Relaxed structures from a DFT study of a free-standing (01-11) film of 6 cation layers cut from hexagonal (P-3m1) La2O3; indexed on a 3.9 × 3.9 × 6.1 Å cell, 2×1 cell, with 3 × (O replaced by NH) on each face per 55 Å² cell

They can include metastable forms, forms that only their symmetry keeps from distorting, and reference structures, such as a clean host or a free molecule. Many lattices were held, and may come from another functional. Learned potentials proposed many of the starting structures, and made any amorphous part.

A film (6 H, 24 La, 6 N and 30 O atoms), relaxed in r2SCAN+rVV10:
66
Lattice="7.8549 0 0 1.9637 6.9654 0 0 0 33.2" pbc="T T F"
H 3.906 6.596 7.007
N 3.926 6.789 8.016
H 5.903 3.231 8.15
H 1.948 3.112 8.185
O 7.853 6.857 8.312
La 3.945 1.031 8.913
La 7.832 1.048 8.923
N 1.95 3.025 9.22
N 5.898 3.032 9.17
La 3.922 4.856 9.486
La 7.854 4.912 9.538
O 2.002 6.005 10.179
O 5.848 6 10.175
O 3.93 1.637 11.211
O 7.845 1.64 11.223
La 1.965 2.783 11.84
La 5.883 2.783 11.85
O 3.926 4.662 12.12
O 7.85 4.692 12.06
La 1.965 6.515 12.447
La 5.884 6.511 12.445
O 1.963 0.678 13.101
O 5.885 0.673 13.104
O 1.951 3.376 14.155
O 5.897 3.372 14.155
La 3.924 4.479 14.842
La 7.851 4.484 14.862
O 1.961 6.341 15.154
O 5.889 6.333 15.153
La 1.957 1.242 15.383
La 5.892 1.239 15.385
O 3.924 2.373 16.032
O 7.852 2.378 16.043
O 3.924 4.994 17.155
O 7.852 4.998 17.167
La 1.964 6.13 17.815
La 5.884 6.132 17.814
O 1.961 1.03 18.043
O 5.888 1.038 18.045
La 3.925 2.888 18.336
La 7.852 2.892 18.356
O 1.97 3.995 19.043
O 5.879 3.999 19.044
O 1.958 6.694 20.097
O 5.89 6.699 20.094
La 1.956 0.858 20.752
La 5.892 0.861 20.754
O 3.926 2.68 21.139
O 7.85 2.711 21.079
La 5.893 4.589 21.349
La 1.955 4.589 21.358
O 3.931 5.732 21.975
O 7.846 5.736 21.988
O 1.919 1.367 23.02
O 5.928 1.373 23.023
La 3.921 2.461 23.661
La 7.854 2.517 23.713
N 1.97 4.348 23.978
N 5.879 4.342 24.029
La 3.944 6.325 24.276
La 7.832 6.342 24.286
O 3.924 0.516 24.886
H 5.874 4.142 25.049
H 1.973 4.261 25.013
N 7.851 0.584 25.183
H 7.868 0.774 26.193

A film (6 H, 24 La, 6 N and 30 O atoms), relaxed in r2SCAN+rVV10:
66
Lattice="7.8549 0 0 1.9637 6.9654 0 0 0 33.2" pbc="T T F"
H 3.914 6.634 7.016
H 7.908 6.592 7.047
N 3.94 6.833 8.024
N 7.887 6.83 8.047
H 5.906 3.151 8.151
La 3.948 1.028 8.89
La 7.883 1.076 8.9
N 5.907 3.022 9.182
O 1.968 3.143 9.355
La 3.906 4.834 9.471
La 7.912 4.842 9.494
O 1.992 6.046 10.138
O 5.901 5.987 10.125
O 3.945 1.613 11.19
O 7.867 1.642 11.209
La 5.899 2.772 11.825
La 1.987 2.771 11.855
O 3.929 4.657 12.042
O 7.889 4.686 12.046
La 1.977 6.506 12.421
La 5.91 6.489 12.401
O 1.987 0.643 13.1
O 5.9 0.663 13.081
O 5.906 3.377 14.127
O 1.979 3.376 14.168
La 3.946 4.485 14.843
La 7.867 4.482 14.852
O 1.969 6.334 15.147
O 5.917 6.324 15.155
La 1.979 1.236 15.376
La 5.907 1.233 15.363
O 3.948 2.372 16.023
O 7.865 2.37 16.026
O 3.942 4.988 17.145
O 7.87 4.984 17.159
La 1.978 6.122 17.804
La 5.907 6.125 17.805
O 1.98 1.025 18.028
O 5.905 1.024 18.032
La 3.943 2.879 18.327
La 7.87 2.881 18.343
O 1.988 3.985 19.033
O 5.898 3.988 19.035
O 1.976 6.685 20.087
O 5.908 6.691 20.086
La 1.974 0.848 20.744
La 5.911 0.851 20.745
O 3.944 2.67 21.131
O 7.868 2.698 21.071
La 1.974 4.578 21.348
La 5.911 4.579 21.339
O 3.948 5.722 21.966
O 7.864 5.725 21.978
O 1.938 1.355 23.011
O 5.946 1.361 23.015
La 3.94 2.449 23.652
La 7.872 2.505 23.704
N 1.988 4.335 23.97
N 5.896 4.33 24.02
La 3.962 6.313 24.266
La 7.85 6.33 24.277
O 3.942 0.503 24.878
H 5.892 4.131 25.04
H 1.991 4.248 25.005
N 7.869 0.572 25.174
H 7.887 0.76 26.184

A film (6 H, 24 La, 6 N and 30 O atoms), relaxed in r2SCAN+rVV10:
66
Lattice="7.8549 0 0 1.9637 6.9654 0 0 0 33.1" pbc="T T F"
H 3.89 6.633 6.977
H 7.886 6.591 7.008
N 3.922 6.832 7.984
N 7.869 6.83 8.007
H 5.887 3.15 8.113
La 3.929 1.027 8.851
La 7.865 1.075 8.861
N 5.888 3.021 9.144
O 1.95 3.141 9.315
La 3.887 4.833 9.432
La 7.894 4.84 9.454
O 1.974 6.043 10.098
O 5.883 5.986 10.085
O 3.927 1.61 11.151
O 7.849 1.639 11.17
La 1.969 2.768 11.816
La 5.88 2.768 11.787
O 3.911 4.656 12.001
O 7.871 4.682 12.005
La 1.96 6.502 12.381
La 5.89 6.484 12.36
O 5.881 0.657 13.043
O 1.969 0.639 13.059
O 1.962 3.371 14.13
O 5.888 3.373 14.088
La 3.927 4.478 14.81
La 7.851 4.477 14.812
O 1.955 6.33 15.109
O 5.896 6.315 15.123
La 1.961 1.227 15.338
La 5.889 1.225 15.324
O 3.932 2.363 15.986
O 7.846 2.365 15.982
O 3.918 4.974 17.116
O 7.859 4.972 17.119
La 1.96 6.112 17.777
La 5.89 6.11 17.764
O 1.955 1.022 17.979
O 5.895 1.006 17.992
La 3.923 2.86 18.291
La 7.854 2.86 18.289
O 1.962 3.965 19.013
O 5.888 3.966 18.971
O 5.881 6.697 20.043
O 1.97 6.68 20.059
La 5.89 0.834 20.72
La 1.96 0.852 20.741
O 3.94 2.68 21.1
O 7.835 2.655 21.096
La 1.97 4.568 21.315
La 5.882 4.568 21.285
O 3.923 5.726 21.95
O 7.857 5.697 21.932
O 5.878 1.292 23.004
O 1.968 1.35 23.016
La 7.812 2.495 23.648
La 3.963 2.503 23.669
O 5.898 4.195 23.786
N 1.962 4.315 23.958
La 3.923 6.308 24.25
La 7.841 6.261 24.24
H 1.963 4.185 24.989
N 3.926 0.504 25.117
N 7.835 0.506 25.094
H 3.984 0.701 26.123
H 7.838 0.741 26.094
